Relaxed point defects in Hf4N3Ge2 (P63/mmc)

Each is one defect in a periodic cell, named by the atoms that it adds and removes. Nearby atoms may have rearranged, and its site needn't be the most stable one. Unless it was free, the lattice is the bulk crystal's, which may come from another functional.

One Ge vacancy (Ge27Hf56N42), relaxed in r2SCAN:
125
Lattice="-7.9957 -2.7698 0 6.3966 -5.5396 0 0 0 28.7933" pbc="T T T"
N -3.199 -5.539 0.005
N 0.001 -5.54 0.005
N 3.199 -5.54 0.003
N -4.798 -2.769 0.003
N -1.599 -2.77 0.003
N 0 -0.001 0.005
Hf -1.599 -6.463 1.349
Hf 1.603 -6.453 1.342
Hf -6.386 -3.703 1.348
Hf -3.209 -3.694 1.342
Hf 0.003 -3.679 1.348
Hf 3.184 -3.697 1.348
Hf -1.593 -0.932 1.342
N 0.016 -7.389 2.566
N -4.774 -4.617 2.616
N -1.605 -4.602 2.566
N 1.586 -4.636 2.616
N 4.787 -4.628 2.566
N -3.198 -1.847 2.608
N -0.011 -1.825 2.616
Hf -1.588 -8.294 3.871
Hf -3.19 -5.557 3.871
Hf -0.019 -5.538 3.871
Hf 3.244 -5.543 3.926
Hf -1.625 -2.808 3.926
Hf 1.599 -2.77 3.898
Hf -4.817 -2.728 3.926
Ge 1.517 -6.283 5.983
Ge -3.313 -3.854 5.983
Ge -0.061 -3.821 5.976
Ge 3.339 -3.682 5.976
Ge -6.477 -3.577 5.976
Ge -1.403 -0.942 5.983
Ge -1.599 -6.463 8.233
Ge 1.566 -6.354 8.407
Ge -3.276 -3.776 8.407
Ge -0.038 -3.746 8.406
Ge 3.264 -3.7 8.406
Ge -6.424 -3.633 8.406
Ge -1.488 -0.949 8.407
Hf -1.593 -8.297 10.522
Hf -3.19 -5.551 10.522
Hf -0.014 -5.541 10.522
Hf 3.225 -5.543 10.484
Hf -1.615 -2.791 10.484
Hf 1.599 -2.77 10.487
Hf -4.808 -2.745 10.484
N 0.004 -7.386 11.816
N -4.803 -4.612 11.795
N -1.602 -4.613 11.816
N 1.606 -4.614 11.795
N 4.796 -4.62 11.816
N -0.001 -1.854 11.795
N -3.198 -1.847 11.801
Hf -1.599 -6.463 13.061
Hf 1.601 -6.458 13.054
Hf -6.39 -3.694 13.054
Hf -3.203 -3.694 13.054
Hf -0.003 -3.687 13.054
Hf 3.194 -3.698 13.054
Hf -1.596 -0.927 13.054
N -3.199 -5.536 14.398
N 0.003 -5.541 14.398
N 3.2 -5.54 14.397
N -4.798 -2.768 14.397
N -1.6 -2.772 14.397
N 1.599 -2.77 14.396
N -0.003 -0.002 14.398
Hf -0.001 -7.388 15.744
Hf -4.799 -4.616 15.744
Hf -1.597 -4.616 15.744
Hf 1.6 -4.615 15.744
Hf 4.796 -4.615 15.744
Hf -3.198 -1.847 15.738
Hf 0.001 -1.848 15.744
N -1.599 -6.463 16.984
N 1.597 -6.463 16.986
N -6.395 -3.694 16.986
N -3.197 -3.695 16.986
N 0 -3.692 16.986
N 3.197 -3.694 16.986
N -1.598 -0.922 16.986
Hf -1.593 -8.306 18.294
Hf -3.198 -5.546 18.294
Hf -0.006 -5.536 18.294
Hf 3.196 -5.542 18.295
Hf -4.794 -2.771 18.295
Hf -1.6 -2.767 18.295
Hf 1.599 -2.77 18.296
Ge 0.026 -7.376 20.383
Ge -4.782 -4.641 20.383
Ge -1.621 -4.599 20.383
Ge 1.57 -4.617 20.383
Ge 4.793 -4.644 20.383
Ge -3.198 -1.847 20.383
Ge 0.014 -1.821 20.383
Ge 0.015 -7.378 22.807
Ge -4.794 -4.627 22.807
Ge -1.613 -4.607 22.807
Ge 1.588 -4.614 22.807
Ge 4.797 -4.633 22.807
Ge -3.198 -1.847 22.807
Ge 0.008 -1.838 22.807
Hf -1.596 -8.306 24.898
Hf -3.197 -5.544 24.898
Hf -0.004 -5.538 24.898
Hf 3.199 -5.541 24.897
Hf -4.797 -2.768 24.897
Hf -1.601 -2.77 24.897
Hf 1.599 -2.77 24.898
N -1.599 -6.463 26.212
N 1.597 -6.461 26.205
N -6.396 -3.695 26.207
N -3.199 -3.695 26.205
N 0.002 -3.691 26.207
N 3.196 -3.693 26.207
N -1.597 -0.922 26.205
Hf 0.001 -7.39 27.443
Hf -4.796 -4.617 27.442
Hf -1.596 -4.613 27.443
Hf 1.598 -4.617 27.442
Hf 4.793 -4.615 27.443
Hf -3.198 -1.847 27.441
Hf 0 -1.845 27.442
N 1.599 -2.77 28.787
